Relaxed surfaces of RuBe3 (Pmma)

Miller indices refer to the conventional cell with roughly a = 7.5 Å, b = 4.5 Å, c = 4.4 Å. A slab's termination, or an adsorbate's site, needn't be the most stable one. Unless it was free, the lattice is the bulk crystal's, which may come from another functional.

A (100) slab (24 Be and 8 Ru atoms), relaxed in r2SCAN with the first 16 atoms held:
32
Lattice="4.3915 0 0 0 4.4873 0 0 0 27.5757" pbc="T T F"
Be 1.527 0 10.969
Be 3.421 1.144 10.969
Ru 1.111 2.244 10.969
Be 3.421 3.343 10.969
Ru 0 0 12.848
Be 2.196 1.116 12.848
Be 0 2.244 12.848
Be 2.196 3.371 12.848
Be 2.865 0 14.728
Be 0.97 1.144 14.728
Ru 3.281 2.244 14.728
Be 0.97 3.343 14.728
Ru 0 0 16.607
Be 2.196 1.116 16.607
Be 0 2.244 16.607
Be 2.196 3.371 16.607
Be 2.896 0 7.221
Be 0.964 1.18 7.274
Ru 3.129 2.244 7.28
Be 0.964 3.308 7.274
Ru 0.047 0 9.053
Be 2.224 1.128 9.11
Be 4.262 2.244 9.108
Be 2.224 3.36 9.11
Be 1.457 0 18.474
Be 3.445 1.13 18.48
Ru 1.145 2.244 18.526
Be 3.445 3.357 18.48
Ru 4.34 0 20.266
Be 2.171 1.073 20.306
Be 2.171 3.414 20.306
Be 4.115 2.244 20.401

A (011) slab (48 Be and 16 Ru atoms), relaxed in r2SCAN:
64
Lattice="6.2786 0 0 0 7.5176 0 0 0 26.9742" pbc="T T F"
Be 4.514 3.789 7.444
Be 6.056 1.858 7.536
Be 0.612 5.668 7.87
Ru 3.825 1.85 8.143
Be 2.238 3.739 8.057
Be 2.153 7.513 8.124
Be 4.781 5.709 8.573
Ru 6.216 0.041 8.849
Be 1.496 1.875 8.816
Ru 6.235 3.73 8.807
Be 3.903 3.754 9.536
Ru 2.315 5.632 9.488
Be 3.903 7.491 9.556
Be 5.17 1.875 9.902
Be 0.105 5.632 10.253
Be 3.021 1.883 10.399
Be 1.53 3.786 10.404
Be 1.523 7.485 10.406
Be 4.243 5.642 10.788
Be 5.526 3.754 11.117
Be 5.518 7.515 11.132
Ru 0.795 1.883 11.191
Be 1.709 5.637 11.78
Ru 3.207 3.757 11.906
Ru 3.196 7.515 11.915
Be 4.702 1.875 12.046
Be 0.869 0.005 12.713
Be 0.872 3.76 12.707
Ru 5.581 5.634 12.669
Be 2.145 1.881 13.02
Be 3.34 5.638 13.397
Be 4.817 0.001 13.48
Be 4.804 3.76 13.494
Be 0.003 1.879 13.577
Be 1.197 5.639 13.954
Be 2.47 0.001 14.268
Ru 4.04 1.876 14.305
Be 2.473 3.764 14.262
Be 4.919 5.634 14.929
Ru 0.146 3.756 15.059
Ru 0.135 7.516 15.069
Be 1.633 1.878 15.195
Be 4.103 3.756 15.843
Ru 2.547 5.641 15.783
Be 4.095 7.512 15.857
Be 5.378 1.883 16.187
Be 1.812 0.027 16.57
Be 1.819 3.726 16.568
Be 0.321 5.642 16.576
Be 3.238 1.874 16.722
Be 4.451 5.634 17.072
Be 5.718 3.732 17.418
Be 5.718 7.513 17.438
Ru 1.027 1.873 17.486
Ru 3.405 3.8 18.125
Be 1.847 5.634 18.158
Ru 3.386 7.488 18.168
Be 4.84 1.95 18.401
Ru 5.796 5.609 18.831
Be 1.189 3.755 18.85
Be 1.104 7.498 18.917
Be 2.73 1.909 19.104
Be 3.565 5.617 19.439
Be 5.107 0.031 19.53

A (101) slab (36 Be and 12 Ru atoms), relaxed in r2SCAN with the first 16 atoms held:
48
Lattice="4.4873 0 0 0 8.7062 0 0 0 24.3804" pbc="T T F"
Be 0 5.638 11.002
Ru 2.244 1.063 11.383
Ru 0 3.246 11.372
Be 2.244 3.246 11.372
Ru 2.244 5.429 11.361
Be 1.116 7.599 11.372
Be 3.371 7.599 11.372
Be 0 0.853 11.743
Be 1.144 4.379 13.158
Be 3.343 4.379 13.158
Be 1.116 2.138 13.268
Be 3.371 2.138 13.268
Ru 0 6.491 13.268
Be 2.244 6.491 13.268
Be 1.144 8.603 13.379
Be 3.343 8.603 13.379
Be 0 7.683 7.421
Ru 0 5.39 7.649
Ru 2.244 7.643 7.634
Be 1.18 1.076 7.704
Be 3.308 1.076 7.704
Ru 2.244 3.185 7.711
Be 2.244 5.411 7.733
Be 0 3.031 7.839
Be 1.129 6.584 9.327
Be 3.358 6.584 9.327
Be 1.114 4.327 9.442
Be 3.373 4.327 9.442
Ru 0 0.027 9.503
Be 2.244 8.582 9.548
Be 1.152 2.14 9.577
Be 3.335 2.14 9.577
Be 0 3.44 14.799
Ru 2.244 3.229 15.138
Be 1.117 5.384 15.137
Be 3.371 5.384 15.137
Ru 0 1.034 15.174
Ru 2.244 7.564 15.185
Be 2.244 1.05 15.343
Be 0 7.322 15.55
Be 1.085 2.301 16.905
Be 3.402 2.301 16.905
Ru 0 4.393 16.89
Be 1.106 8.617 16.969
Be 3.382 8.617 16.969
Be 2.244 4.472 17.146
Be 1.094 6.412 17.183
Be 3.393 6.412 17.183

A (001) slab (36 Be and 12 Ru atoms), relaxed in r2SCAN with the first 19 atoms held:
48
Lattice="4.4873 0 0 0 7.5176 0 0 0 27.4538" pbc="T T F"
Be 1.144 5.638 11.461
Be 3.343 5.638 11.461
Ru 2.244 1.879 11.601
Be 0 1.879 12.018
Be 1.116 0 12.687
Be 3.371 0 12.687
Be 1.116 3.759 12.687
Be 3.371 3.759 12.687
Be 0 5.638 13.356
Ru 2.244 5.638 13.772
Be 1.144 1.879 13.912
Be 3.343 1.879 13.912
Ru 0 0 14.882
Be 2.244 0 14.882
Ru 0 3.759 14.882
Be 2.244 3.759 14.882
Be 1.144 5.638 15.852
Be 3.343 5.638 15.852
Ru 2.244 1.879 15.993
Ru 2.244 1.879 7.422
Be 0 1.879 7.785
Be 1.182 0.053 8.37
Be 3.305 0.053 8.37
Be 1.182 3.706 8.37
Be 3.305 3.706 8.37
Be 0 5.638 8.943
Ru 2.244 5.638 9.358
Be 1.178 1.879 9.555
Be 3.31 1.879 9.555
Ru 0 0.003 10.48
Ru 0 3.755 10.48
Be 2.244 3.839 10.633
Be 2.244 7.437 10.633
Be 0 1.879 16.427
Be 1.12 3.762 17.079
Be 3.367 3.762 17.079
Be 1.12 7.514 17.079
Be 3.367 7.514 17.079
Be 0 5.638 17.739
Ru 2.244 5.638 18.13
Be 1.119 1.879 18.349
Be 3.369 1.879 18.349
Ru 0 3.76 19.099
Ru 0 7.516 19.099
Be 2.244 0.148 19.306
Be 2.244 3.61 19.306
Be 1.042 5.638 19.999
Be 3.445 5.638 19.999

A (221) slab (72 Be and 24 Ru atoms), relaxed in r2SCAN:
96
Lattice="8.755 0 0 2.2999 9.5909 0 0 0 24.113" pbc="T T F"
Be 5.697 1.462 7.347
Ru 7.327 8.76 7.346
Be 6.255 4.234 7.426
Be 6.776 6.503 7.367
Be 3.566 1.923 7.589
Be 7.256 0.077 7.713
Ru 7.785 2.436 7.717
Be 8.451 4.715 7.673
Be 4.003 4.794 7.742
Ru 4.615 7.154 7.708
Be 9.092 7.387 7.678
Be 5.165 9.437 7.747
Be 0.759 0.852 7.941
Be 1.313 3.166 7.974
Be 2.507 8.05 8.039
Ru 1.833 5.71 8.115
Ru 5.011 3.009 8.964
Be 5.62 5.503 9.021
Be 4.525 0.667 9.066
Be 6.22 8.081 9.135
Ru 2.341 1.555 9.431
Be 2.86 3.929 9.386
Be 7.233 3.946 9.413
Be 3.437 6.381 9.386
Ru 7.861 6.353 9.369
Be 4.031 8.771 9.404
Be 8.401 8.769 9.405
Be 6.718 1.683 9.481
Be 9.463 4.583 9.678
Be 10.048 7.242 9.735
Ru 8.321 0.144 9.836
Be 8.849 2.433 9.787
Be 4.486 4.704 10.745
Ru 5.059 6.994 10.761
Be 5.634 9.456 10.829
Be 3.916 2.569 10.915
Be 6.682 5.567 11.143
Be 1.168 0.76 11.183
Ru 5.539 0.775 11.193
Be 1.725 3.175 11.161
Be 6.096 3.17 11.182
Ru 2.294 5.578 11.174
Be 2.878 7.965 11.175
Be 7.27 7.964 11.172
Be 9.454 8.579 11.429
Be 7.745 1.659 11.547
Ru 8.295 4.149 11.584
Be 8.862 6.446 11.553
Ru 2.76 1.421 12.529
Be 3.31 3.91 12.566
Be 4.493 8.714 12.56
Be 3.901 6.582 12.684
Be 4.958 2.399 12.931
Ru 5.516 4.794 12.92
Be 9.887 4.81 12.93
Be 6.085 7.197 12.941
Be 10.477 7.195 12.938
Ru 2.305 9.582 12.939
Be 4.373 0.002 12.97
Be 0.575 2.395 12.952
Be 7.138 3 13.198
Be 7.721 5.704 13.284
Be 6.569 0.865 13.367
Ru 8.295 8.167 13.352
Be 2.206 3.137 14.326
Ru 2.734 5.425 14.277
Be 1.592 0.986 14.435
Be 3.307 7.919 14.378
Be 4.337 3.886 14.632
Be 3.822 1.623 14.7
Be 8.195 1.641 14.727
Ru 8.714 4.015 14.682
Be 4.954 6.392 14.708
Be 9.324 6.39 14.709
Ru 5.494 8.808 14.744
Be 9.918 8.78 14.727
Be 6.53 4.902 15.047
Be 7.135 7.08 14.978
Be 5.435 0.066 15.092
Ru 6.044 2.56 15.149
Ru 2.767 9.45 15.998
Be 0.986 2.404 16.139
Be 2.093 7.111 16.074
Be 1.541 4.717 16.172
Be 7.052 0.775 16.371
Be 2.604 0.854 16.44
Ru 3.27 3.133 16.396
Be 3.799 5.492 16.4
Be 8.19 5.724 16.366
Be 4.263 7.773 16.435
Ru 8.739 8.006 16.405
Be 7.488 3.647 16.524
Be 4.8 1.335 16.686
Be 6.579 8.657 16.746
Be 5.358 4.107 16.766
Ru 6.028 6.4 16.767

A (210) slab (48 Be and 16 Ru atoms), relaxed in r2SCAN with the first 20 atoms held:
64
Lattice="4.3915 0 0 0 11.7071 0 0 0 25.9458" pbc="T T F"
Ru 0 0 11.532
Ru 3.281 2.927 11.532
Ru 0 5.854 11.532
Ru 1.111 8.78 11.532
Be 2.196 0.855 12.249
Be 0.97 3.77 12.238
Be 2.196 6.709 12.249
Be 3.421 9.623 12.238
Be 0 1.72 12.973
Be 2.865 4.647 12.973
Be 0 7.573 12.973
Be 1.527 10.5 12.973
Be 2.196 2.585 13.697
Be 0.97 5.524 13.707
Be 2.196 8.438 13.697
Be 3.421 11.377 13.707
Ru 1.111 0.513 14.414
Ru 0 3.44 14.414
Ru 3.281 6.367 14.414
Ru 0 9.293 14.414
Be 0.243 0.643 7.329
Be 4.148 6.497 7.329
Be 2.232 1.645 7.954
Be 3.512 4.277 7.977
Be 2.159 7.499 7.954
Be 0.879 10.13 7.977
Ru 1.166 5.341 8.633
Ru 3.225 11.195 8.633
Ru 0.007 2.311 8.715
Ru 4.384 8.164 8.715
Be 0.988 0.212 9.312
Be 3.404 6.066 9.312
Be 2.176 3.282 9.374
Be 2.216 9.135 9.374
Be 2.857 1.194 10.081
Be 0.141 4.084 10.087
Be 1.535 7.047 10.081
Be 4.251 9.938 10.087
Be 0.974 2.069 10.836
Be 2.207 4.981 10.824
Be 3.418 7.923 10.836
Be 2.185 10.835 10.824
Be 3.445 1.371 15.124
Be 0.946 7.225 15.124
Be 2.196 4.324 15.154
Be 2.196 10.177 15.154
Be 1.582 2.273 15.83
Be 2.81 8.126 15.83
Be 0.103 5.185 15.856
Be 4.288 11.039 15.856
Be 2.221 0.209 16.554
Be 2.171 6.062 16.554
Be 3.48 3.181 16.652
Be 0.912 9.035 16.652
Ru 0.05 1.092 17.228
Ru 4.342 6.946 17.228
Ru 1.196 3.979 17.298
Ru 3.196 9.833 17.298
Be 2.243 1.976 17.923
Be 2.148 7.83 17.923
Be 3.414 4.913 17.981
Be 0.977 10.767 17.981
Be 1.352 5.816 18.532
Be 3.04 11.669 18.532

A (201) slab (48 Be and 16 Ru atoms), relaxed in r2SCAN with the first 25 atoms held:
64
Lattice="4.4873 0 0 0 11.5609 0 0 0 25.2116" pbc="T T F"
Be 1.144 9.602 10.696
Be 3.343 9.602 10.696
Ru 2.244 3.715 10.788
Be 0 3.398 11.058
Ru 0 0 11.493
Be 2.244 0 11.493
Ru 0 5.78 11.493
Be 2.244 5.78 11.493
Be 0 8.162 11.928
Ru 2.244 7.846 12.199
Be 1.144 1.959 12.29
Be 3.343 1.959 12.29
Be 1.116 4.112 12.921
Be 3.371 4.112 12.921
Be 1.116 9.893 12.921
Be 3.371 9.893 12.921
Ru 2.244 0.378 13.643
Be 1.144 6.266 13.552
Be 3.343 6.266 13.552
Be 0 0.062 13.914
Ru 0 2.444 14.349
Be 2.244 2.444 14.349
Ru 0 8.225 14.349
Be 2.244 8.225 14.349
Be 0 4.826 14.784
Be 1.039 10.703 7.43
Be 3.448 10.703 7.43
Be 1.111 4.94 7.462
Be 3.377 4.94 7.462
Be 1.068 1.391 7.907
Be 3.42 1.391 7.907
Ru 2.244 6.887 7.976
Be 0 6.789 8.154
Be 2.244 3.202 8.481
Be 2.244 9.051 8.591
Ru 0 3.313 8.676
Ru 0 9.112 8.684
Be 0 11.546 9.139
Ru 2.244 11.206 9.3
Be 1.15 5.318 9.491
Be 3.338 5.318 9.491
Be 1.131 7.441 10.041
Be 3.356 7.441 10.041
Be 1.13 1.686 10.102
Be 3.358 1.686 10.102
Ru 2.244 4.521 15.028
Be 1.128 10.169 15.187
Be 3.359 10.169 15.187
Be 1.113 6.535 15.708
Be 3.375 6.535 15.708
Be 1.129 0.807 15.768
Be 3.358 0.807 15.768
Be 1.168 2.98 16.408
Be 3.319 2.98 16.408
Ru 2.244 8.563 16.53
Be 0 8.443 16.715
Be 2.244 10.8 17.026
Ru 0 5.016 17.098
Ru 0 10.8 17.15
Be 2.244 4.92 17.37
Be 0 1.527 17.491
Ru 2.244 1.343 17.746
Be 1.147 6.837 17.817
Be 3.341 6.837 17.817

A (310) slab (60 Be and 20 Ru atoms), relaxed in r2SCAN with the first 36 atoms held:
80
Lattice="4.3915 0 0 0 15.4186 0 0 0 26.4423" pbc="T T F"
Be 2.196 0.974 11.025
Be 2.865 4.834 11.028
Be 2.196 8.694 11.031
Ru 1.111 12.543 11.028
Be 0 1.959 11.575
Be 0.97 5.833 11.586
Ru 0 9.668 11.575
Be 3.421 13.504 11.564
Be 2.196 2.944 12.125
Ru 3.281 6.793 12.122
Be 2.196 10.642 12.119
Be 1.527 14.502 12.122
Be 3.421 0.082 12.68
Ru 0 3.918 12.669
Be 0.97 7.753 12.658
Be 0 11.627 12.669
Ru 1.111 1.043 13.216
Be 2.196 4.892 13.213
Be 2.865 8.752 13.216
Be 2.196 12.612 13.219
Be 3.421 2.003 13.752
Be 0 5.877 13.763
Be 0.97 9.751 13.773
Ru 0 13.586 13.763
Be 1.527 3.001 14.31
Be 2.196 6.861 14.313
Ru 3.281 10.711 14.31
Be 2.196 14.56 14.307
Be 0.97 11.671 14.846
Be 0 0.126 14.857
Be 3.421 4 14.867
Ru 0 7.836 14.857
Be 2.196 1.111 15.407
Ru 1.111 4.96 15.404
Be 2.196 8.81 15.401
Be 2.865 12.67 15.404
Be 0.891 13.297 7.427
Ru 3.124 14.322 7.825
Be 1.387 6.572 7.95
Be 2.229 10.498 7.928
Be 3.449 7.586 8.314
Be 0.945 15.25 8.305
Ru 0.097 11.437 8.375
Be 2.952 0.919 8.822
Ru 1.209 8.601 8.84
Be 2.265 12.456 8.849
Be 2.146 4.692 8.935
Be 1.034 1.98 9.412
Ru 4.357 5.722 9.432
Be 3.486 9.51 9.352
Be 4.229 13.397 9.41
Ru 3.23 2.882 9.947
Be 2.202 14.42 9.932
Be 2.185 6.716 9.952
Be 1.529 10.561 9.981
Ru 0.026 0.013 10.432
Be 0.926 3.83 10.463
Be 0.089 7.691 10.476
Be 3.451 11.545 10.488
Ru 4.39 2.118 15.921
Be 3.427 5.95 15.944
Be 0.143 9.847 15.935
Be 1.021 13.756 16.001
Be 2.151 3.037 16.439
Be 1.441 6.968 16.486
Be 2.16 10.792 16.497
Ru 3.277 14.65 16.527
Ru 4.388 11.841 16.949
Be 1.006 0.273 17.042
Be 3.442 7.989 17.029
Be 4.138 4.026 17.131
Be 3.131 1.21 17.464
Be 2.15 5.146 17.561
Ru 1.191 8.907 17.603
Be 2.219 12.664 17.58
Be 3.485 10.041 18.012
Be 0.188 13.698 18.045
Ru 4.31 6.108 18.053
Be 2.128 7.056 18.616
Be 4.085 8.08 19.05

A (111) slab (96 Be and 32 Ru atoms), relaxed in r2SCAN with the first 48 atoms held:
128
Lattice="8.7062 0 0 4.2761 11.7497 0 0 0 26.0051" pbc="T T F"
Be 4.379 3.25 11.015
Be 10.87 9.125 11.015
Be 7.599 0.371 11.109
Be 2.138 3.3 11.117
Be 5.384 6.246 11.109
Be 8.629 9.175 11.117
Be 8.603 3.392 11.183
Be 6.388 9.267 11.183
Ru 6.491 2.447 11.837
Ru 3.214 5.378 11.829
Ru 7.554 5.392 11.846
Be 9.737 5.385 11.837
Ru 4.276 8.322 11.837
Ru 5.339 11.267 11.846
Be 7.522 11.26 11.837
Ru 9.705 11.253 11.829
Be 4.379 1.503 12.491
Be 10.87 7.377 12.491
Be 2.138 1.595 12.557
Be 5.384 4.523 12.565
Be 8.629 7.47 12.557
Be 11.875 10.398 12.565
Be 8.603 1.645 12.66
Be 6.388 7.52 12.66
Be 3.423 3.432 13.003
Be 9.915 9.307 13.003
Be 6.491 0.734 13.285
Ru 9.737 3.671 13.285
Be 4.276 6.609 13.285
Ru 7.522 9.546 13.285
Be 7.344 3.91 13.568
Be 5.129 9.785 13.568
Be 2.164 5.697 13.911
Be 8.655 11.572 13.911
Be 5.384 2.819 14.006
Be 8.629 5.747 14.013
Be 3.169 8.694 14.006
Be 6.414 11.622 14.013
Be 6.388 5.84 14.08
Be 12.879 11.715 14.08
Be 1.03 1.957 14.734
Ru 3.214 1.95 14.725
Ru 7.554 1.965 14.742
Ru 4.276 4.895 14.734
Ru 5.339 7.839 14.742
Be 7.522 7.832 14.734
Ru 9.705 7.825 14.725
Ru 10.767 10.77 14.734
Be 11.828 10.664 7.492
Be 8.491 1.81 7.629
Be 6.287 7.685 7.604
Ru 9.56 10.65 7.615
Ru 3.215 4.852 7.676
Be 9.615 4.971 7.878
Be 7.278 10.863 7.894
Be 6.553 0.783 8.149
Be 4.334 6.751 8.165
Be 4.374 0.859 8.273
Be 2 1.085 8.345
Be 7.579 3.855 8.298
Be 10.839 6.769 8.273
Be 8.416 6.905 8.346
Be 5.339 9.731 8.287
Ru 5.466 2.881 8.946
Ru 6.398 5.924 8.939
Ru 3.219 8.815 8.923
Be 9.696 8.882 8.919
Ru 0.025 0.049 8.971
Ru 9.716 3.006 9.01
Be 3.242 3.065 8.982
Ru 7.472 8.874 9.009
Be 4.369 4.933 9.592
Be 10.823 10.805 9.564
Be 7.591 2.076 9.666
Be 2.142 5.025 9.69
Be 8.571 5.118 9.748
Be 5.365 7.977 9.679
Be 8.614 10.891 9.689
Be 6.378 10.961 9.786
Be 5.595 1.042 10.183
Be 3.399 6.898 10.16
Ru 3.221 1.249 10.382
Be 6.432 4.19 10.365
Ru 9.717 7.124 10.364
Be 4.208 10.063 10.408
Be 7.322 7.314 10.648
Be 0.848 1.478 10.687
Be 2.134 3.955 15.354
Be 8.635 9.811 15.383
Be 5.376 1.092 15.467
Be 8.634 4.062 15.476
Be 3.157 6.977 15.463
Be 6.437 9.945 15.473
Be 6.395 4.077 15.57
Be 4.181 9.962 15.568
Be 9.9 5.932 15.943
Be 3.403 0.048 15.956
Be 4.371 3.121 16.141
Ru 1.009 0.252 16.201
Ru 7.498 6.114 16.231
Be 10.86 9.006 16.153
Be 7.328 0.465 16.429
Be 5.054 6.352 16.439
Be 2.247 2.293 16.736
Be 3.125 5.214 16.796
Be 9.631 11.106 16.804
Be 8.703 2.363 16.887
Be 6.497 8.227 16.852
Be 8.662 8.18 16.912
Be 6.338 2.389 17.021
Be 4.167 8.28 17.04
Be 5.39 10.08 17.528
Ru 7.611 10.252 17.505
Ru 4.321 1.468 17.606
Be 7.573 4.203 17.582
Ru 5.31 4.421 17.566
Ru 9.805 4.358 17.552
Ru 10.87 7.326 17.575
Ru 11.833 10.319 17.583
Be 8.877 6.384 18.026
Be 2.351 0.446 18.088
Be 6.39 6.222 18.187
Be 9.788 9.414 18.185
Be 8.676 0.414 18.264
Be 3.237 3.562 18.26
Be 6.235 0.361 18.395
Be 4.006 6.175 18.411
Be 1.39 2.333 18.567

A (211) slab (60 Be and 20 Ru atoms), relaxed in r2SCAN with the first 29 atoms held:
80
Lattice="6.2786 0 0 -0.1355 9.7937 0 0 0 26.4695" pbc="T T F"
Be 4.675 3.891 11.433
Be 1.576 6.408 11.351
Be 1.468 8.788 11.433
Be 1.496 1.374 11.515
Be 2.333 3.391 12.032
Ru 5.452 5.842 12.028
Be 5.405 8.288 12.032
Be 5.211 0.743 12.271
Ru 0 2.885 12.638
Be 3.211 5.382 12.579
Ru 3.072 7.782 12.638
Be 3.068 0.388 12.696
Be 1.068 5.027 13.005
Be 3.945 2.38 13.243
Be 0.738 7.276 13.243
Ru 0.691 9.722 13.247
Be 1.604 1.879 13.842
Be 4.783 4.396 13.76
Be 4.675 6.776 13.842
Be 4.568 9.156 13.924
Be 5.54 1.379 14.441
Ru 2.38 3.831 14.437
Be 2.333 6.276 14.441
Be 2.004 8.525 14.68
Ru 3.207 0.874 15.047
Be 0.139 3.371 14.988
Ru 0 5.77 15.047
Be 6.14 8.17 15.105
Be 4.275 3.016 15.414
Ru 5.441 0.034 7.347
Be 5.264 2.409 7.409
Be 4.951 4.778 7.605
Ru 2.989 1.973 7.925
Ru 6.021 6.851 7.918
Be 3.101 9.405 7.928
Be 2.768 4.257 8.007
Be 0.874 8.977 8.276
Be 0.673 1.461 8.413
Be 3.788 6.471 8.424
Ru 0.585 3.854 8.482
Be 4.671 8.399 8.942
Be 4.63 0.966 9.037
Be 1.36 5.885 9.047
Be 4.492 3.359 9.134
Be 2.279 0.509 9.646
Be 5.422 5.403 9.639
Ru 2.299 7.858 9.63
Be 1.998 2.752 9.851
Be 0.022 7.386 10.123
Ru 3.062 4.92 10.22
Be 6.122 2.395 10.284
Ru 6.127 9.778 10.273
Be 4.148 7.052 10.627
Be 0.728 4.378 10.805
Be 3.803 9.294 10.839
Ru 3.867 1.933 10.87
Be 0.864 0.36 15.634
Ru 3.878 7.717 15.635
Be 3.938 5.254 15.652
Be 1.752 2.361 16.208
Be 4.669 9.681 16.213
Be 1.651 4.799 16.291
Be 1.504 7.147 16.334
Be 5.583 4.27 16.849
Be 2.374 9.187 16.829
Ru 5.623 1.829 16.881
Be 5.187 6.496 17.031
Be 3.43 1.455 17.436
Ru 3.309 3.828 17.445
Ru -0.009 8.651 17.389
Be 3.027 6.204 17.578
Be 1.215 0.88 17.796
Be 0.96 3.322 17.961
Ru 0.781 5.772 18.038
Be 4.005 8.199 17.976
Be 5.207 0.307 18.497
Be 1.831 7.899 18.462
Be 4.948 2.994 18.629
Be 4.703 5.158 18.707
Be 5.727 7.251 19.037

A (210) slab (96 Be and 32 Ru atoms), relaxed in r2SCAN:
128
Lattice="8.783 0 0 0 11.7071 0 0 0 25.9458" pbc="T T F"
Be 4.178 6.499 7.315
Be 4.673 0.636 7.358
Be 5.764 3.489 7.397
Be 7.388 9.304 7.413
Be 2.265 1.552 8.049
Be 3.453 4.336 7.967
Be 6.612 7.28 7.97
Be 2.201 7.485 8.021
Be 0.969 10.127 8.015
Be 5.358 10.254 7.958
Be 6.595 1.515 8.084
Be 7.744 4.427 8.059
Ru 1.152 5.377 8.639
Ru 7.602 11.171 8.618
Ru 4.374 2.352 8.714
Ru 8.69 2.382 8.694
Ru 5.528 5.307 8.664
Ru 4.44 8.196 8.652
Ru 3.241 11.225 8.665
Ru 0.017 8.211 8.753
Be 0.938 0.274 9.252
Be 2.125 3.286 9.326
Be 3.412 6.108 9.304
Be 7.833 6.146 9.336
Be 5.365 0.246 9.367
Be 6.554 3.232 9.422
Be 2.268 9.123 9.395
Be 6.592 9.087 9.385
Be 2.82 1.172 10.135
Be 7.3 1.176 10.116
Be 0.081 4.122 10.05
Be 4.48 4.09 10.138
Be 1.549 7.033 10.115
Be 5.93 7.048 10.101
Be 4.3 9.935 10.063
Be 8.697 9.976 10.104
Be 0.943 2.079 10.797
Be 5.352 2.054 10.843
Be 2.173 4.977 10.78
Be 6.591 4.983 10.828
Be 3.463 7.916 10.8
Be 2.179 10.833 10.819
Be 6.616 10.825 10.797
Be 7.808 7.942 10.853
Ru 0.014 0.009 11.541
Ru 3.253 2.927 11.545
Ru 7.666 2.924 11.539
Ru 4.378 5.85 11.517
Ru 8.771 5.864 11.535
Ru 1.126 8.781 11.549
Ru 5.527 8.786 11.545
Ru 4.398 11.692 11.512
Be 6.593 0.84 12.246
Be 0.962 3.774 12.242
Be 5.345 3.765 12.249
Be 6.576 6.704 12.25
Be 3.429 9.608 12.226
Be 2.196 0.855 12.259
Be 2.201 6.71 12.255
Be 7.83 9.64 12.261
Be 0.029 1.733 12.975
Be 4.38 1.705 12.965
Be 7.266 4.643 12.975
Be 2.874 4.65 12.971
Be 4.42 7.56 12.971
Be 8.771 7.589 12.981
Be 1.521 10.501 12.978
Be 5.912 10.5 12.967
Be 2.184 2.59 13.696
Be 6.592 2.583 13.691
Be 0.953 5.529 13.697
Be 5.354 5.519 13.703
Be 6.587 8.439 13.687
Be 2.202 8.454 13.699
Be 3.439 11.36 13.685
Be 7.82 11.392 13.72
Ru 1.136 0.507 14.401
Ru 5.518 0.513 14.397
Ru 4.38 3.429 14.411
Ru 8.77 3.444 14.429
Ru 3.275 6.369 14.407
Ru 7.645 6.366 14.401
Ru 0.007 9.308 14.434
Ru 4.405 9.284 14.405
Be 3.416 1.351 15.093
Be 7.855 1.378 15.146
Be 2.2 4.31 15.118
Be 0.961 7.24 15.102
Be 5.334 7.214 15.149
Be 2.225 10.175 15.148
Be 6.571 10.167 15.126
Be 6.565 4.317 15.166
Be 1.539 2.246 15.845
Be 5.941 2.261 15.831
Be 0.088 5.203 15.808
Be 2.909 8.118 15.829
Be 7.212 8.121 15.81
Be 4.306 11.025 15.842
Be 4.473 5.171 15.895
Be 8.691 11.065 15.883
Be 2.163 6.061 16.524
Be 2.201 0.207 16.561
Be 6.66 0.17 16.55
Be 3.441 3.148 16.61
Be 7.803 3.186 16.642
Be 6.517 6.007 16.62
Be 0.973 9.047 16.579
Be 5.33 9.019 16.694
Ru 4.408 1.082 17.193
Ru 8.765 6.941 17.232
Ru 0.048 1.098 17.294
Ru 5.543 3.917 17.307
Ru 1.137 3.987 17.282
Ru 4.299 6.911 17.252
Ru 3.21 9.83 17.328
Ru 7.632 9.776 17.281
Be 6.593 1.808 17.925
Be 3.353 4.866 17.887
Be 6.656 7.742 17.897
Be 2.204 7.779 17.862
Be 5.36 10.874 17.931
Be 2.22 2.013 17.976
Be 7.844 4.957 17.978
Be 0.966 10.746 17.988
Be 1.372 5.805 18.548
Be 2.996 11.697 18.533
Be 8.57 2.795 18.631
Be 0.282 8.658 18.587
